Relaxed structures from a DFT study of Au on Se's site in free-standing monolayer 2H-MoSe2

They can include metastable forms and reference structures, such as a clean host or a free molecule. Learned potentials proposed many of the starting structures, and made any amorphous part.

A slab (AuMo36Se71, charge +2, net moment 1 μB), relaxed in r2SCAN+rVV10:
108
Lattice="19.822 0 0 -9.911 17.1663 0 0 0 19" pbc="T T F"
Se 0 1.907 7.734
Se 3.302 1.927 7.708
Se 6.606 1.911 7.738
Se 9.909 1.911 7.739
Se 13.219 1.915 7.733
Se 16.524 1.924 7.703
Se -1.664 4.758 7.705
Se 1.667 4.754 7.706
Se 4.954 4.768 7.74
Se 8.26 4.772 7.742
Se 11.563 4.768 7.739
Se 14.864 4.769 7.74
Se -3.306 7.623 7.733
Se -0.001 7.617 7.736
Se 3.31 7.625 7.738
Se 6.61 7.626 7.741
Se 9.908 7.629 7.741
Se 13.215 7.631 7.74
Se -4.961 10.489 7.739
Se -1.652 10.488 7.735
Se 1.656 10.484 7.734
Se 4.957 10.489 7.739
Se 8.262 10.491 7.74
Se 11.563 10.487 7.742
Se -3.308 13.35 7.736
Se 6.616 13.348 7.736
Se -6.612 13.352 7.736
Se -0.002 13.352 7.734
Se 3.31 13.353 7.733
Se 9.91 13.35 7.74
Se -8.275 16.204 7.708
Se -4.967 16.218 7.735
Se -1.653 16.219 7.735
Se 1.656 16.214 7.734
Se 4.966 16.219 7.737
Se 8.279 16.208 7.704
Mo 3.27 0.021 9.378
Mo 6.599 0.002 9.394
Mo 9.915 0.002 9.395
Mo 13.219 0.011 9.392
Mo 16.557 0.02 9.376
Mo 1.659 2.865 9.36
Mo 4.95 2.86 9.398
Mo 8.256 2.864 9.4
Mo 11.566 2.86 9.398
Mo 14.88 2.856 9.394
Mo 18.16 2.867 9.356
Mo -3.297 5.716 9.395
Mo 0.004 5.68 9.377
Mo 3.296 5.715 9.397
Mo 6.604 5.719 9.402
Mo 9.915 5.722 9.401
Mo 13.212 5.724 9.399
Mo -4.95 8.579 9.398
Mo -1.657 8.575 9.392
Mo 1.653 8.573 9.393
Mo 4.96 8.58 9.4
Mo 8.258 8.585 9.401
Mo 11.561 8.579 9.401
Mo -6.61 11.449 9.4
Mo -3.308 11.439 9.395
Mo 0.005 11.44 9.392
Mo 3.303 11.447 9.395
Mo 6.61 11.443 9.399
Mo 9.913 11.444 9.401
Mo -8.262 14.31 9.397
Mo -4.963 14.309 9.394
Mo -1.655 14.31 9.393
Mo 1.655 14.303 9.392
Mo 4.968 14.305 9.392
Mo 8.262 14.319 9.396
Mo 9.912 17.157 9.358
Se 3.272 1.909 11.043
Se 16.554 1.906 11.042
Se -1.634 4.74 11.04
Se 1.636 4.737 11.045
Se -0.002 7.605 11.039
Se -0.001 13.352 11.049
Se -8.275 16.24 11.041
Se -4.978 16.225 11.042
Se 4.977 16.226 11.036
Se 8.279 16.244 11.043
Se 6.602 1.905 11.056
Se 9.91 1.907 11.056
Se 13.223 1.91 11.056
Se 4.952 4.768 11.059
Se 8.261 4.769 11.061
Se 11.565 4.765 11.06
Se 14.866 4.768 11.053
Se -3.299 7.622 11.057
Se 3.302 7.625 11.055
Se 6.608 7.627 11.061
Se 9.908 7.629 11.061
Se 13.217 7.631 11.06
Se -4.957 10.49 11.057
Se -1.649 10.486 11.051
Se 1.653 10.483 11.053
Se 4.953 10.492 11.056
Se 8.26 10.493 11.062
Se 11.564 10.488 11.06
Se -6.609 13.358 11.058
Se -3.307 13.352 11.051
Se 3.31 13.357 11.052
Se 6.613 13.355 11.055
Se 9.909 13.353 11.057
Se -1.654 16.217 11.052
Se 1.66 16.212 11.051
Au -0.004 1.908 11.297

A slab (AuMo36Se71, charge +1), relaxed in r2SCAN+rVV10:
108
Lattice="19.822 0 0 -9.911 17.1663 0 0 0 19" pbc="T T F"
Se 0.002 1.907 7.735
Se 3.302 1.925 7.709
Se 6.606 1.913 7.739
Se 9.91 1.91 7.741
Se 13.216 1.913 7.736
Se 16.523 1.926 7.706
Se -1.666 4.758 7.707
Se 1.667 4.757 7.709
Se 4.957 4.768 7.744
Se 8.259 4.769 7.742
Se 11.562 4.77 7.74
Se 14.865 4.769 7.74
Se -3.308 7.626 7.736
Se 0.001 7.618 7.739
Se 3.308 7.625 7.738
Se 6.609 7.628 7.742
Se 9.911 7.629 7.742
Se 13.213 7.629 7.74
Se -4.958 10.489 7.741
Se -1.653 10.487 7.736
Se 1.654 10.486 7.736
Se 4.959 10.488 7.741
Se 8.261 10.488 7.741
Se 11.562 10.489 7.741
Se -6.613 13.349 7.739
Se 6.614 13.349 7.737
Se 9.912 13.349 7.743
Se -3.308 13.352 7.737
Se 0 13.351 7.737
Se 3.308 13.351 7.736
Se -8.275 16.205 7.709
Se -4.966 16.218 7.741
Se -1.655 16.216 7.737
Se 1.654 16.216 7.735
Se 4.966 16.218 7.737
Se 8.278 16.205 7.707
Mo 3.269 0.02 9.379
Mo 6.602 0.006 9.395
Mo 9.911 0.001 9.395
Mo 13.221 0.006 9.391
Mo 16.555 0.02 9.376
Mo 1.661 2.866 9.358
Mo 4.948 2.859 9.399
Mo 8.257 2.863 9.4
Mo 11.566 2.863 9.397
Mo 14.876 2.858 9.394
Mo 18.163 2.866 9.356
Mo -3.298 5.716 9.394
Mo 0 5.681 9.377
Mo 3.298 5.716 9.398
Mo 6.608 5.722 9.401
Mo 9.911 5.721 9.4
Mo 13.214 5.722 9.398
Mo -1.655 8.575 9.393
Mo 1.655 8.575 9.393
Mo 4.956 8.579 9.399
Mo 8.259 8.583 9.4
Mo 11.563 8.582 9.4
Mo 14.866 8.579 9.398
Mo -3.305 11.443 9.396
Mo 0 11.44 9.393
Mo 3.305 11.443 9.395
Mo 6.611 11.445 9.399
Mo 9.911 11.443 9.4
Mo 13.212 11.445 9.399
Mo -8.261 14.313 9.397
Mo -4.964 14.306 9.395
Mo -1.655 14.307 9.394
Mo 1.656 14.307 9.392
Mo 4.965 14.306 9.392
Mo 8.262 14.313 9.396
Mo 9.911 17.157 9.358
Se 3.271 1.908 11.043
Se 16.552 1.908 11.039
Se -1.636 4.74 11.04
Se 1.635 4.739 11.042
Se 0 7.605 11.038
Se 0.001 13.351 11.048
Se -8.276 16.241 11.042
Se -4.977 16.224 11.04
Se 1.658 16.214 11.05
Se 4.978 16.225 11.036
Se 8.276 16.241 11.04
Se 6.603 1.907 11.057
Se 9.912 1.907 11.054
Se 13.221 1.907 11.053
Se 4.956 4.769 11.056
Se 8.26 4.768 11.059
Se 11.564 4.767 11.058
Se 14.867 4.768 11.052
Se -3.301 7.624 11.054
Se 3.301 7.625 11.055
Se 6.608 7.629 11.06
Se 9.911 7.629 11.058
Se 13.215 7.629 11.058
Se -4.955 10.489 11.055
Se -1.651 10.485 11.051
Se 1.652 10.485 11.051
Se 4.956 10.491 11.054
Se 8.259 10.49 11.059
Se 11.563 10.489 11.059
Se -6.61 13.355 11.056
Se -3.307 13.354 11.052
Se 3.308 13.355 11.05
Se 6.611 13.356 11.054
Se 9.911 13.351 11.055
Se -1.656 16.214 11.052
Au 0.003 1.908 11.294

A slab (AuMo36Se71, charge +1, net moment 2 μB), relaxed in r2SCAN+rVV10:
108
Lattice="19.822 0 0 -9.911 17.1663 0 0 0 19" pbc="T T F"
Se 3.347 1.899 7.725
Se 16.475 1.899 7.723
Se 0 1.93 7.806
Se 6.62 1.905 7.786
Se 9.911 1.905 7.788
Se 13.202 1.905 7.786
Se -1.654 4.778 7.769
Se 1.655 4.778 7.77
Se 4.965 4.771 7.784
Se 8.265 4.77 7.789
Se 11.557 4.77 7.789
Se 14.857 4.771 7.784
Se -3.313 7.629 7.79
Se 0 7.641 7.78
Se 3.313 7.63 7.79
Se 6.612 7.633 7.796
Se 9.911 7.635 7.795
Se 13.21 7.633 7.796
Se -4.961 10.493 7.795
Se -1.654 10.487 7.795
Se 1.655 10.487 7.795
Se 4.962 10.493 7.795
Se 8.263 10.494 7.799
Se 11.559 10.494 7.799
Se -3.305 13.346 7.792
Se 0 13.347 7.791
Se 3.306 13.346 7.792
Se -6.613 13.35 7.794
Se 6.614 13.351 7.794
Se 9.912 13.356 7.802
Se -8.274 16.21 7.77
Se -4.956 16.208 7.791
Se -1.649 16.206 7.787
Se 1.649 16.207 7.787
Se 4.957 16.208 7.79
Se 8.277 16.211 7.771
Mo 0.002 0.001 9.422
Mo 3.286 0.018 9.432
Mo 13.21 -0.002 9.443
Mo 16.537 0.019 9.431
Mo 1.763 2.829 9.386
Mo 18.059 2.829 9.384
Mo 4.955 2.853 9.438
Mo 8.264 2.862 9.447
Mo 11.559 2.862 9.447
Mo 14.867 2.853 9.438
Mo 0 5.741 9.435
Mo 3.309 5.715 9.439
Mo 6.613 5.718 9.449
Mo 13.209 5.718 9.448
Mo 16.514 5.715 9.439
Mo -1.653 8.572 9.449
Mo 1.653 8.572 9.449
Mo -4.959 14.302 9.449
Mo -1.653 14.302 9.448
Mo 1.653 14.302 9.448
Mo 4.96 14.302 9.448
Mo -3.299 17.165 9.443
Mo 0 17.164 9.447
Mo 9.911 5.726 9.451
Mo -4.957 8.586 9.453
Mo 4.957 8.586 9.453
Mo 8.261 8.585 9.456
Mo 11.56 8.585 9.456
Mo -3.307 11.44 9.453
Mo 0 11.442 9.451
Mo 3.307 11.441 9.453
Mo 6.611 11.447 9.456
Mo 9.911 11.449 9.459
Mo 13.211 11.447 9.456
Mo -8.257 14.316 9.455
Mo 8.258 14.317 9.454
Se 3.314 1.892 11.118
Se 6.609 1.906 11.1
Se 9.911 1.904 11.106
Se 13.213 1.906 11.1
Se 16.509 1.892 11.118
Se -1.641 4.726 11.07
Se 1.642 4.726 11.071
Se 4.96 4.762 11.099
Se 8.263 4.767 11.109
Se 11.559 4.767 11.109
Se 14.862 4.763 11.099
Se -3.306 7.618 11.105
Se 0 7.629 11.109
Se 3.306 7.618 11.105
Se 6.608 7.627 11.11
Se 9.911 7.631 11.115
Se 13.214 7.627 11.109
Se -4.957 10.491 11.114
Se -1.653 10.484 11.107
Se 1.653 10.484 11.107
Se 4.958 10.492 11.114
Se 8.26 10.492 11.116
Se 11.562 10.492 11.116
Se 0 13.35 11.108
Se -6.608 13.358 11.113
Se -3.305 13.351 11.108
Se 3.306 13.351 11.108
Se 6.609 13.358 11.113
Se 9.912 13.361 11.112
Se -8.27 16.249 11.098
Se -4.965 16.217 11.091
Se -1.652 16.21 11.105
Se 1.653 16.21 11.105
Se 4.966 16.218 11.091
Se 8.272 16.249 11.097
Au -0.002 1.967 11.277

A slab (AuMo36Se71, net moment 1 μB), relaxed in r2SCAN+rVV10:
108
Lattice="19.822 0 0 -9.911 17.1663 0 0 0 19" pbc="T T F"
Se 3.327 1.911 7.725
Se 16.485 1.905 7.714
Se -1.662 4.783 7.729
Se 1.663 4.765 7.746
Se -8.272 16.211 7.749
Se -0.004 1.922 7.771
Se 6.616 1.906 7.766
Se 9.909 1.906 7.771
Se 13.201 1.905 7.761
Se 4.96 4.769 7.774
Se 8.26 4.77 7.774
Se 11.557 4.771 7.77
Se 14.859 4.772 7.763
Se -3.309 7.635 7.766
Se 0.002 7.624 7.771
Se 3.309 7.627 7.775
Se 6.609 7.632 7.782
Se 9.909 7.634 7.781
Se 13.21 7.635 7.774
Se -4.959 10.494 7.778
Se -1.652 10.489 7.773
Se 1.655 10.487 7.777
Se 4.96 10.491 7.784
Se 8.261 10.494 7.786
Se 11.56 10.495 7.782
Se -3.304 13.349 7.773
Se 0.001 13.347 7.774
Se 3.307 13.348 7.776
Se -6.612 13.353 7.777
Se 6.615 13.353 7.781
Se 9.911 13.357 7.786
Se -4.956 16.211 7.77
Se -1.65 16.209 7.769
Se 1.651 16.208 7.769
Se 4.958 16.209 7.77
Se 8.278 16.214 7.755
Mo 0.015 0.007 9.401
Mo 3.288 0.016 9.411
Mo 6.61 0.002 9.424
Mo 13.213 0.002 9.422
Mo 16.534 0.017 9.41
Mo 1.709 2.838 9.375
Mo 4.959 2.849 9.421
Mo 8.26 2.86 9.429
Mo 11.56 2.861 9.426
Mo 14.86 2.851 9.41
Mo 18.098 2.863 9.352
Mo -3.303 5.722 9.412
Mo -0.001 5.699 9.412
Mo 3.302 5.716 9.426
Mo 6.61 5.72 9.434
Mo 9.91 5.722 9.433
Mo 13.21 5.723 9.425
Mo -4.956 8.583 9.431
Mo -1.654 8.578 9.426
Mo 1.653 8.577 9.431
Mo 4.955 8.58 9.439
Mo 8.259 8.586 9.441
Mo 11.562 8.586 9.437
Mo -6.61 11.449 9.437
Mo -3.303 11.444 9.432
Mo 0.001 11.44 9.432
Mo 3.304 11.443 9.437
Mo 6.611 11.449 9.442
Mo 9.912 11.449 9.443
Mo -8.257 14.319 9.436
Mo -4.956 14.304 9.429
Mo -1.652 14.304 9.429
Mo 1.654 14.304 9.43
Mo 4.958 14.305 9.432
Mo 8.262 14.319 9.438
Mo 0 17.164 9.427
Se 3.295 1.897 11.085
Se 6.607 1.904 11.084
Se 9.912 1.905 11.084
Se 13.217 1.908 11.079
Se 16.529 1.908 11.073
Se -1.649 4.727 11.055
Se 1.64 4.721 11.06
Se 4.954 4.76 11.082
Se 8.26 4.765 11.09
Se 11.564 4.766 11.086
Se 14.868 4.762 11.069
Se -3.302 7.619 11.082
Se -0.002 7.608 11.075
Se 3.299 7.618 11.09
Se 6.607 7.626 11.095
Se 9.912 7.628 11.094
Se 13.217 7.626 11.088
Se -4.954 10.49 11.09
Se -1.651 10.483 11.087
Se 1.65 10.484 11.09
Se 4.955 10.49 11.095
Se 8.26 10.494 11.1
Se 11.565 10.493 11.097
Se 0 13.35 11.086
Se -6.607 13.36 11.092
Se -3.304 13.352 11.088
Se 3.305 13.354 11.09
Se 6.61 13.363 11.095
Se 9.913 13.363 11.095
Se -4.965 16.22 11.072
Se -1.653 16.212 11.084
Se 1.655 16.214 11.084
Se 4.967 16.223 11.072
Se -8.263 16.25 11.081
Se 8.275 16.258 11.073
Au -0.006 1.935 11.286

A slab (AuMo36Se71, net moment 3 μB), relaxed in r2SCAN+rVV10:
108
Lattice="19.822 0 0 -9.911 17.1663 0 0 0 19" pbc="T T F"
Se -0.001 1.915 7.839
Se 3.35 1.889 7.756
Se 6.62 1.905 7.818
Se 9.912 1.905 7.821
Se 13.203 1.906 7.819
Se 16.472 1.89 7.758
Se -1.65 4.795 7.794
Se 1.649 4.795 7.794
Se 4.963 4.771 7.811
Se 8.264 4.769 7.82
Se 11.559 4.769 7.821
Se 14.859 4.771 7.812
Se -3.31 7.636 7.815
Se 3.31 7.636 7.814
Se 6.61 7.632 7.821
Se 9.911 7.632 7.821
Se 13.213 7.632 7.822
Se 0 7.656 7.802
Se -4.955 10.492 7.818
Se -1.653 10.493 7.82
Se 1.653 10.493 7.82
Se 4.956 10.492 7.817
Se 8.26 10.491 7.818
Se 11.563 10.49 7.818
Se -6.6 13.344 7.81
Se -3.298 13.347 7.818
Se 0 13.35 7.82
Se 3.299 13.348 7.818
Se 6.601 13.344 7.809
Se 9.911 13.352 7.814
Se -8.238 16.196 7.776
Se -4.944 16.205 7.815
Se -1.646 16.208 7.818
Se 1.647 16.208 7.818
Se 4.945 16.206 7.815
Se 8.239 16.196 7.776
Mo 1.766 2.86 9.408
Mo 18.056 2.862 9.409
Mo 9.912 17.096 9.406
Mo 3.307 0.007 9.459
Mo 16.515 0.007 9.46
Mo 4.954 2.856 9.465
Mo 8.264 2.862 9.478
Mo 11.559 2.862 9.479
Mo 14.868 2.857 9.466
Mo 3.307 5.724 9.463
Mo 6.609 5.72 9.475
Mo 9.911 5.726 9.48
Mo 13.213 5.72 9.476
Mo 16.515 5.724 9.465
Mo 0 5.767 9.464
Mo -4.955 8.588 9.477
Mo -1.65 8.583 9.474
Mo 1.651 8.582 9.473
Mo 4.956 8.588 9.476
Mo 8.261 8.585 9.478
Mo 11.562 8.585 9.478
Mo -6.606 11.445 9.475
Mo -3.304 11.443 9.478
Mo 0 11.445 9.478
Mo 3.305 11.443 9.477
Mo 6.607 11.445 9.475
Mo 9.911 11.446 9.472
Mo -8.245 14.309 9.46
Mo -4.952 14.298 9.471
Mo -1.65 14.302 9.478
Mo 1.65 14.302 9.478
Mo 4.953 14.298 9.471
Mo 8.246 14.309 9.46
Mo -3.295 17.16 9.473
Mo 0 17.163 9.479
Mo 3.296 17.16 9.474
Se 3.306 1.893 11.138
Se 6.606 1.906 11.127
Se 9.911 1.905 11.137
Se 13.216 1.906 11.128
Se 16.516 1.894 11.139
Se -1.637 4.748 11.106
Se 1.637 4.747 11.104
Se 4.953 4.764 11.124
Se 8.26 4.769 11.136
Se 11.562 4.769 11.136
Se 14.869 4.765 11.125
Se -3.304 7.625 11.13
Se 0.001 7.646 11.138
Se 3.305 7.624 11.129
Se 6.607 7.63 11.132
Se 9.911 7.633 11.137
Se 13.215 7.63 11.133
Se -4.957 10.493 11.136
Se -1.653 10.49 11.134
Se 1.654 10.489 11.134
Se 4.958 10.493 11.135
Se 8.261 10.496 11.133
Se 11.561 10.496 11.133
Se 0 13.35 11.137
Se 3.305 13.35 11.134
Se -6.608 13.356 11.129
Se -3.304 13.35 11.134
Se 6.609 13.356 11.129
Se 9.911 13.365 11.114
Se -8.271 16.233 11.113
Se -4.957 16.21 11.12
Se -1.651 16.21 11.137
Se 1.651 16.209 11.137
Se 4.958 16.21 11.121
Se 8.272 16.233 11.113
Au 0 1.951 11.244

A slab (AuMo36Se71, charge +1), relaxed in HSE06:
108
Lattice="19.6876 0 0 -9.8438 17.05 0 0 0 19" pbc="T T F"
Se 0.001 1.895 7.707
Se 3.276 1.915 7.689
Se 6.561 1.901 7.717
Se 9.843 1.898 7.72
Se 13.127 1.9 7.715
Se 16.413 1.915 7.688
Se -1.656 4.722 7.687
Se 1.655 4.722 7.689
Se 4.923 4.737 7.721
Se 8.204 4.738 7.721
Se 11.483 4.738 7.72
Se 14.764 4.737 7.72
Se -3.286 7.574 7.715
Se 0 7.567 7.716
Se 3.286 7.574 7.716
Se 6.565 7.577 7.721
Se 9.844 7.577 7.723
Se 13.123 7.577 7.72
Se -4.926 10.417 7.72
Se -1.643 10.416 7.715
Se 1.643 10.416 7.715
Se 4.925 10.417 7.72
Se 8.204 10.417 7.721
Se 11.483 10.417 7.721
Se -6.569 13.258 7.716
Se -3.286 13.261 7.715
Se 0 13.261 7.716
Se 3.286 13.261 7.714
Se 6.569 13.258 7.716
Se 9.844 13.258 7.72
Se -8.223 16.097 7.689
Se -4.932 16.108 7.717
Se -1.644 16.106 7.715
Se 1.642 16.106 7.714
Se 4.932 16.108 7.715
Se 8.225 16.096 7.688
Mo 0 0 9.33
Mo 3.246 0.021 9.348
Mo 16.443 0.02 9.347
Mo -1.641 2.843 9.329
Mo 1.642 2.843 9.33
Mo -0.001 5.643 9.347
Mo 6.556 0.007 9.364
Mo 9.843 0.001 9.367
Mo 13.131 0.006 9.363
Mo 4.913 2.84 9.368
Mo 8.2 2.844 9.371
Mo 11.488 2.843 9.37
Mo 14.775 2.84 9.366
Mo -3.276 5.677 9.366
Mo 3.275 5.677 9.367
Mo 6.563 5.683 9.373
Mo 9.844 5.683 9.373
Mo 13.124 5.683 9.371
Mo -1.644 8.517 9.363
Mo 1.644 8.517 9.364
Mo 4.922 8.521 9.371
Mo 8.203 8.524 9.373
Mo 11.484 8.524 9.373
Mo 14.765 8.521 9.37
Mo -3.283 11.366 9.367
Mo 0 11.362 9.364
Mo 3.283 11.366 9.366
Mo 6.566 11.368 9.371
Mo 9.844 11.365 9.372
Mo 13.121 11.368 9.371
Mo -8.206 14.216 9.367
Mo -4.931 14.209 9.364
Mo -1.645 14.21 9.364
Mo 1.645 14.21 9.364
Mo 4.931 14.21 9.363
Mo 8.206 14.216 9.367
Se 3.249 1.894 11.005
Se 6.556 1.894 11.019
Se 9.844 1.894 11.019
Se 13.132 1.894 11.017
Se 16.44 1.893 11.003
Se -1.624 4.71 11.004
Se 1.622 4.709 11.004
Se 4.921 4.736 11.02
Se 8.203 4.736 11.024
Se 11.485 4.735 11.023
Se 14.766 4.736 11.018
Se -3.278 7.573 11.018
Se 0 7.554 11.001
Se 3.278 7.573 11.019
Se 6.562 7.578 11.024
Se 9.844 7.577 11.024
Se 13.126 7.577 11.023
Se -4.922 10.419 11.019
Se -1.64 10.414 11.014
Se 1.64 10.415 11.014
Se 4.922 10.42 11.019
Se 8.203 10.419 11.024
Se 11.484 10.419 11.024
Se -6.566 13.266 11.019
Se -3.285 13.264 11.015
Se 0 13.261 11.012
Se 3.286 13.265 11.014
Se 6.566 13.266 11.018
Se 9.844 13.26 11.019
Se -8.219 16.131 11.004
Se -4.943 16.114 11.001
Se -1.646 16.104 11.015
Se 1.646 16.104 11.014
Se 4.943 16.115 11
Se 8.219 16.131 11.004
Au 0.002 1.895 11.313

A slab (AuMo36Se71, net moment 1 μB), relaxed in HSE06:
108
Lattice="19.6876 0 0 -9.8438 17.05 0 0 0 19" pbc="T T F"
Se -0.003 1.911 7.739
Se 3.303 1.9 7.699
Se 6.571 1.894 7.737
Se 9.843 1.893 7.743
Se 13.113 1.893 7.735
Se 16.376 1.894 7.691
Se -1.648 4.746 7.71
Se 1.651 4.736 7.721
Se 4.926 4.737 7.744
Se 8.205 4.738 7.745
Se 11.481 4.738 7.743
Se 14.76 4.738 7.739
Se -3.286 7.581 7.741
Se 0.002 7.572 7.745
Se 3.286 7.577 7.746
Se 13.122 7.582 7.748
Se -1.641 10.417 7.746
Se 1.643 10.416 7.748
Se -6.569 13.264 7.749
Se -3.282 13.258 7.744
Se 0.001 13.257 7.746
Se 3.284 13.258 7.746
Se -8.223 16.106 7.727
Se -4.924 16.101 7.742
Se -1.639 16.099 7.74
Se 1.64 16.099 7.741
Se 4.924 16.1 7.743
Se 8.224 16.107 7.73
Se 6.565 7.58 7.751
Se 9.843 7.582 7.752
Se -4.926 10.422 7.75
Se 4.926 10.42 7.754
Se 8.205 10.423 7.755
Se 11.482 10.424 7.753
Se 6.57 13.264 7.751
Se 9.844 13.267 7.756
Mo 1.695 2.818 9.342
Mo 17.982 2.83 9.326
Mo 0.007 0.018 9.37
Mo 3.265 0.015 9.377
Mo 6.565 0.002 9.388
Mo 13.123 0.002 9.388
Mo 16.422 0.015 9.377
Mo 4.925 2.831 9.385
Mo 8.204 2.841 9.393
Mo 11.482 2.841 9.392
Mo 14.76 2.831 9.38
Mo -3.282 5.682 9.382
Mo 0.002 5.664 9.38
Mo 3.282 5.679 9.389
Mo 6.566 5.682 9.397
Mo 9.844 5.683 9.397
Mo 13.121 5.683 9.393
Mo -4.922 8.524 9.397
Mo -1.642 8.52 9.393
Mo 1.642 8.52 9.395
Mo 4.922 8.523 9.401
Mo 8.203 8.528 9.403
Mo 11.484 8.528 9.402
Mo -6.566 11.372 9.402
Mo -3.281 11.366 9.397
Mo 0 11.363 9.396
Mo 3.282 11.366 9.399
Mo 6.566 11.372 9.404
Mo 9.844 11.372 9.406
Mo -8.204 14.222 9.4
Mo -4.924 14.208 9.393
Mo -1.642 14.207 9.393
Mo 1.642 14.207 9.394
Mo 4.924 14.208 9.395
Mo 8.206 14.222 9.402
Mo 0 17.047 9.391
Se 3.276 1.884 11.043
Se 6.562 1.892 11.041
Se 9.844 1.892 11.042
Se 13.126 1.894 11.039
Se 16.413 1.89 11.038
Se -1.637 4.695 11.015
Se 1.633 4.694 11.019
Se 4.922 4.729 11.038
Se 8.204 4.733 11.047
Se 11.485 4.734 11.045
Se 14.767 4.73 11.031
Se -3.279 7.568 11.042
Se -0.001 7.56 11.035
Se 3.278 7.568 11.047
Se 13.127 7.575 11.047
Se -4.921 10.42 11.048
Se -1.64 10.413 11.045
Se 1.64 10.414 11.047
Se -6.563 13.271 11.049
Se -3.282 13.263 11.045
Se 0 13.26 11.043
Se 3.282 13.263 11.047
Se -8.209 16.142 11.036
Se -4.931 16.11 11.029
Se -1.642 16.103 11.041
Se 1.643 16.103 11.041
Se 4.932 16.112 11.03
Se 8.215 16.145 11.034
Se 6.562 7.575 11.05
Se 9.845 7.577 11.05
Se 4.922 10.42 11.05
Se 8.204 10.422 11.055
Se 11.486 10.422 11.054
Se 6.564 13.271 11.051
Se 9.845 13.27 11.053
Au -0.002 1.924 11.309

A slab (AuMo36Se71, charge -1, net moment 2 μB), relaxed in r2SCAN+rVV10:
108
Lattice="19.822 0 0 -9.911 17.1663 0 0 0 19" pbc="T T F"
Se 3.326 1.902 7.745
Se 16.497 1.901 7.742
Se -1.657 4.791 7.742
Se 1.657 4.79 7.745
Se -8.242 16.199 7.747
Se 8.243 16.197 7.743
Se 0.001 1.909 7.797
Se 6.613 1.904 7.777
Se 9.91 1.905 7.781
Se 13.208 1.904 7.773
Se 4.954 4.768 7.781
Se 8.258 4.767 7.781
Se 11.562 4.767 7.779
Se 14.867 4.768 7.778
Se -3.305 7.637 7.773
Se 0 7.635 7.776
Se 3.305 7.636 7.775
Se 6.607 7.629 7.781
Se 9.911 7.629 7.782
Se 13.215 7.63 7.779
Se -4.955 10.492 7.781
Se -1.651 10.494 7.777
Se 1.652 10.494 7.777
Se 4.955 10.491 7.781
Se 8.259 10.491 7.78
Se 11.563 10.491 7.781
Se -6.602 13.348 7.776
Se 3.301 13.35 7.776
Se 6.603 13.347 7.775
Se -3.301 13.35 7.778
Se 0 13.351 7.779
Se 9.912 13.353 7.781
Se -4.951 16.21 7.779
Se -1.65 16.21 7.778
Se 1.649 16.21 7.777
Se 4.952 16.209 7.776
Mo 3.303 0.004 9.427
Mo 16.522 0.001 9.424
Mo 14.864 2.849 9.425
Mo 1.707 2.893 9.379
Mo 4.959 2.85 9.429
Mo 8.259 2.859 9.437
Mo 11.563 2.859 9.435
Mo 18.115 2.893 9.377
Mo -3.297 5.731 9.425
Mo -0.001 5.719 9.424
Mo 3.295 5.73 9.428
Mo 6.607 5.722 9.436
Mo 9.911 5.72 9.437
Mo 13.214 5.722 9.433
Mo -4.954 8.583 9.435
Mo -1.653 8.589 9.432
Mo 1.653 8.589 9.433
Mo 4.954 8.584 9.437
Mo 8.258 8.584 9.438
Mo 11.564 8.584 9.437
Mo -6.606 11.445 9.437
Mo -3.301 11.445 9.436
Mo 0 11.444 9.435
Mo 3.301 11.446 9.436
Mo 6.606 11.445 9.436
Mo 9.911 11.444 9.435
Mo -8.248 14.31 9.428
Mo -4.951 14.301 9.435
Mo -1.651 14.304 9.436
Mo 1.652 14.304 9.435
Mo 4.952 14.301 9.432
Mo 8.248 14.309 9.427
Mo 9.908 17.105 9.378
Mo -3.298 17.164 9.435
Mo 0 17.162 9.436
Mo 3.298 17.164 9.432
Se 3.282 1.908 11.084
Se 6.604 1.904 11.093
Se 9.912 1.905 11.092
Se 13.219 1.904 11.09
Se 16.541 1.907 11.08
Se -1.641 4.75 11.08
Se 1.638 4.75 11.081
Se 4.947 4.765 11.081
Se 8.257 4.767 11.093
Se 11.566 4.766 11.092
Se 14.875 4.763 11.078
Se -3.299 7.628 11.09
Se -0.001 7.627 11.082
Se 3.298 7.628 11.091
Se 6.605 7.628 11.093
Se 9.911 7.629 11.093
Se 13.217 7.627 11.092
Se -4.954 10.491 11.092
Se -1.651 10.49 11.092
Se 1.651 10.491 11.092
Se 4.954 10.491 11.092
Se 8.259 10.493 11.093
Se 11.563 10.493 11.093
Se -6.607 13.356 11.092
Se -3.302 13.351 11.094
Se 0.001 13.351 11.091
Se 3.303 13.352 11.092
Se 6.607 13.356 11.091
Se 9.911 13.362 11.081
Se -8.271 16.235 11.081
Se -4.958 16.214 11.084
Se -1.651 16.211 11.094
Se 1.653 16.211 11.092
Se 4.959 16.214 11.081
Se 8.269 16.233 11.082
Au 0.002 1.911 11.258
